Relaxed surfaces of BaAl2Ge2 (Pnma)

Miller indices refer to the conventional cell with roughly a = 10.2 Å, b = 4.3 Å, c = 11.0 Å. A slab's termination, or an adsorbate's site, needn't be the most stable one. Unless it was free, the lattice is the bulk crystal's, which may come from another functional.

A (001) slab with H added as an adsorbate (Al16Ba8Ge16H), relaxed in RPBE with the first 24 atoms held:
41
Lattice="8.7065 0 0 0 10.3987 0 0 0 25.283" pbc="T T F"
Ge 3.265 0.067 6.835
Ge 7.618 0.067 6.835
Ba 1.088 7.93 6.809
Ba 5.442 7.93 6.809
Al 3.265 4.834 7.601
Al 7.618 4.834 7.601
Al 1.088 1.005 7.905
Al 5.442 1.005 7.905
Ge 1.088 3.617 7.878
Ge 5.442 3.617 7.878
Ge 3.265 6.819 9.152
Ge 7.618 6.819 9.152
Al 3.265 9.447 9.21
Al 7.618 9.447 9.21
Al 1.088 5.54 9.821
Al 5.442 5.54 9.821
Ge 1.088 10.174 10.43
Ge 5.442 10.174 10.43
Ba 3.265 2.561 10.458
Ba 7.618 2.561 10.458
Ba 3.265 7.76 12.325
Ba 7.618 7.76 12.325
Ge 1.088 4.975 12.353
Ge 5.442 4.975 12.353
Al 1.091 0.332 12.948
Al 5.441 0.332 12.948
Ge 3.266 1.566 13.599
Ge 7.619 1.593 13.65
Al 3.265 4.206 13.577
Al 7.618 4.23 13.594
Al 1.085 6.211 14.88
Al 5.445 6.211 14.88
Ge 1.124 8.847 14.881
Ge 5.404 8.846 14.882
Al 7.617 9.978 15.198
Al 3.264 10.146 15.444
Ge 3.265 5.264 15.939
Ba 1.152 2.63 15.99
Ba 5.379 2.631 15.989
Ge 7.618 5.245 15.958
H 3.263 0.653 16.89

A (201) slab with H added as an adsorbate (Al32Ba16Ge32H), relaxed in RPBE with the first 53 atoms held:
81
Lattice="8.7065 0 0 0 24.6134 0 0 0 25.2251" pbc="T T F"
Ge 1.088 18.951 6.649
Ge 5.442 18.963 6.648
Ba 5.442 5.162 6.974
Ge 5.442 9.378 7.024
Al 5.442 11.998 7.044
Ge 1.088 9.462 7.137
Al 1.088 12.041 7.111
Al 3.234 8.121 7.196
Al 7.65 8.121 7.196
Ge 3.278 13.283 7.236
Ge 7.605 13.283 7.236
Ba 1.088 15.797 7.455
Ba 5.442 15.814 7.453
Al 1.088 20.935 8.088
Al 5.442 20.944 8.091
Al 3.265 18.839 8.225
Al 7.618 18.839 8.225
Ge 1.088 2.641 8.903
Ge 5.442 2.597 8.865
Ge 3.234 6.419 9.072
Ge 7.649 6.419 9.072
Ba 3.245 0.18 9.174
Ba 7.638 0.18 9.174
Al 5.442 7.927 9.34
Ge 3.264 21.415 9.339
Ge 7.619 21.415 9.339
Al 1.088 7.897 9.358
Al 3.265 3.865 9.603
Al 7.618 3.865 9.603
Ba 3.265 10.787 9.734
Ba 7.618 10.787 9.734
Al 3.265 14.252 9.822
Al 7.618 14.252 9.822
Ge 3.265 16.86 10.045
Ge 7.618 16.86 10.045
Ge 1.088 13.47 11.051
Ge 5.442 13.47 11.051
Al 1.088 16.079 11.275
Al 5.442 16.079 11.275
Ba 1.088 19.543 11.363
Ba 5.442 19.543 11.363
Al 1.088 1.852 11.494
Al 5.442 1.852 11.494
Ge 1.088 9.054 11.717
Ge 5.442 9.054 11.717
Al 3.265 22.448 11.738
Al 7.618 22.448 11.738
Ge 1.088 23.892 11.93
Ge 5.442 23.892 11.93
Ge 3.265 3.089 12.12
Ge 7.618 3.089 12.12
Ba 1.088 5.722 12.069
Ba 5.442 5.722 12.069
Al 5.442 11.437 12.807
Al 1.088 11.46 12.757
Al 3.292 8.874 13.141
Al 7.591 8.874 13.141
Ba 3.263 14.447 13.619
Ba 7.62 14.447 13.619
Ge 1.088 17.034 13.856
Ge 5.442 17.024 13.857
Ge 3.277 20.924 13.934
Ge 7.606 20.924 13.934
Al 1.088 22.184 13.887
Al 3.267 18.301 13.977
Al 7.616 18.301 13.977
Al 5.442 22.316 14.048
Ge 3.266 11.229 14.277
Ge 7.617 11.229 14.277
Ba 3.328 0.65 14.41
Ba 7.555 0.65 14.41
Al 3.265 4.15 14.518
Al 7.618 4.15 14.518
Ge 3.264 6.814 14.83
Ge 7.619 6.814 14.83
H 5.442 23.462 15.308
Ge 1.088 3.138 15.68
Ge 5.442 3.25 15.729
Al 1.088 5.628 15.684
Al 5.442 5.749 15.727
Ba 1.088 9.298 15.84

A (201) slab with H added as an adsorbate (Al32Ba16Ge32H), relaxed in RPBE with the first 45 atoms held:
81
Lattice="8.7065 0 0 0 24.6134 0 0 0 25.2251" pbc="T T F"
Ba 1.088 9.314 6.946
Ge 1.088 3.114 7.037
Ge 5.442 3.205 7.023
Al 5.442 5.708 7.017
Al 1.088 5.604 7.053
Ge 3.262 6.784 7.888
Ge 7.621 6.784 7.888
Al 3.259 4.119 8.192
Al 7.624 4.119 8.192
Ba 3.256 0.637 8.35
Ba 7.627 0.637 8.35
Ge 3.281 11.161 8.545
Ge 7.602 11.161 8.545
Al 3.268 18.275 8.745
Al 7.615 18.275 8.745
Ge 3.266 20.911 8.791
Ge 7.618 20.911 8.791
Al 1.088 22.229 8.762
Al 5.442 22.233 8.76
Ge 1.088 17.009 8.866
Ge 5.442 17.002 8.869
Ba 3.262 14.399 9.1
Ba 7.621 14.399 9.1
Al 3.265 8.739 9.657
Al 7.618 8.739 9.657
Al 1.088 11.481 9.984
Al 5.442 11.481 9.984
Ge 3.265 3.089 10.605
Ge 7.618 3.089 10.605
Ba 1.088 5.722 10.656
Ba 5.442 5.722 10.656
Ge 1.088 23.892 10.796
Ge 5.442 23.892 10.796
Ge 1.088 9.054 11.008
Ge 5.442 9.054 11.008
Al 3.265 22.448 10.987
Al 7.618 22.448 10.987
Al 1.088 1.852 11.231
Al 5.442 1.852 11.231
Ba 1.088 19.543 11.363
Ba 5.442 19.543 11.363
Al 1.088 16.079 11.451
Al 5.442 16.079 11.451
Ge 1.088 13.47 11.674
Ge 5.442 13.47 11.674
Ge 3.267 16.896 12.685
Ge 7.618 16.892 12.688
Ba 3.266 10.817 12.776
Ba 7.622 10.804 12.776
Al 3.267 14.233 13.004
Al 7.62 14.227 13.006
Al 3.23 3.888 13.151
Al 7.639 3.854 13.164
Al 5.442 7.92 13.333
Al 1.095 7.896 13.373
Ge 3.265 21.41 13.383
Ge 7.62 21.411 13.384
Ge 3.26 6.456 13.457
Ba 3.253 0.183 13.553
Ba 7.624 0.183 13.557
Ge 7.629 6.423 13.647
Ge 1.089 2.614 13.823
Ge 5.433 2.607 13.849
Al 3.265 18.854 14.492
Al 7.619 18.853 14.492
Al 1.09 20.946 14.646
Al 5.442 20.952 14.644
Ba 1.095 15.802 15.297
Ba 5.451 15.812 15.301
Al 7.638 8.212 15.475
Ge 5.417 9.423 15.512
Ge 1.122 9.451 15.544
Al 1.104 12 15.515
Al 5.453 11.986 15.531
Ge 3.281 13.281 15.503
Ge 7.625 13.27 15.504
Al 3.236 7.991 15.624
Ba 5.302 5.263 15.789
Ge 1.089 18.973 16.103
Ge 5.442 18.98 16.103
H 3.485 6.925 16.893

A (201) slab with H added as an adsorbate (Al32Ba16Ge32H), relaxed in RPBE with the first 53 atoms held:
81
Lattice="8.7065 0 0 0 24.6134 0 0 0 25.2251" pbc="T T F"
Ge 1.088 18.951 6.649
Ge 5.442 18.963 6.648
Ba 5.442 5.162 6.974
Ge 5.442 9.378 7.024
Al 5.442 11.998 7.044
Ge 1.088 9.462 7.137
Al 1.088 12.041 7.111
Al 3.234 8.121 7.196
Al 7.65 8.121 7.196
Ge 3.278 13.283 7.236
Ge 7.605 13.283 7.236
Ba 1.088 15.797 7.455
Ba 5.442 15.814 7.453
Al 1.088 20.935 8.088
Al 5.442 20.944 8.091
Al 3.265 18.839 8.225
Al 7.618 18.839 8.225
Ge 1.088 2.641 8.903
Ge 5.442 2.597 8.865
Ge 3.234 6.419 9.072
Ge 7.649 6.419 9.072
Ba 3.245 0.18 9.174
Ba 7.638 0.18 9.174
Al 5.442 7.927 9.34
Ge 3.264 21.415 9.339
Ge 7.619 21.415 9.339
Al 1.088 7.897 9.358
Al 3.265 3.865 9.603
Al 7.618 3.865 9.603
Ba 3.265 10.787 9.734
Ba 7.618 10.787 9.734
Al 3.265 14.252 9.822
Al 7.618 14.252 9.822
Ge 3.265 16.86 10.045
Ge 7.618 16.86 10.045
Ge 1.088 13.47 11.051
Ge 5.442 13.47 11.051
Al 1.088 16.079 11.275
Al 5.442 16.079 11.275
Ba 1.088 19.543 11.363
Ba 5.442 19.543 11.363
Al 1.088 1.852 11.494
Al 5.442 1.852 11.494
Ge 1.088 9.054 11.717
Ge 5.442 9.054 11.717
Al 3.265 22.448 11.738
Al 7.618 22.448 11.738
Ge 1.088 23.892 11.93
Ge 5.442 23.892 11.93
Ge 3.265 3.089 12.12
Ge 7.618 3.089 12.12
Ba 1.088 5.722 12.069
Ba 5.442 5.722 12.069
Al 0.941 11.479 12.76
Al 5.555 11.457 12.794
Al 3.292 8.674 13.088
Al 7.586 8.868 13.134
Ba 3.263 14.486 13.577
Ba 7.617 14.471 13.609
Ge 1.09 17.021 13.865
Ge 5.438 17.017 13.863
Ge 3.262 20.917 13.927
Ge 7.619 20.913 13.925
Al 5.442 22.222 13.943
Ge 3.241 11.117 13.955
Al 3.267 18.299 13.97
Al 7.615 18.292 13.966
Al 1.086 22.236 13.964
Ge 7.597 11.229 14.347
Ba 3.252 0.635 14.366
Ba 7.63 0.636 14.37
Al 3.272 4.114 14.526
Al 7.615 4.127 14.517
Ge 7.615 6.804 14.826
Ge 3.27 6.767 14.863
H 3.201 11.468 15.536
Ge 1.087 3.129 15.703
Al 1.072 5.603 15.68
Al 5.46 5.708 15.738
Ge 5.45 3.219 15.751
Ba 1.09 9.234 15.776
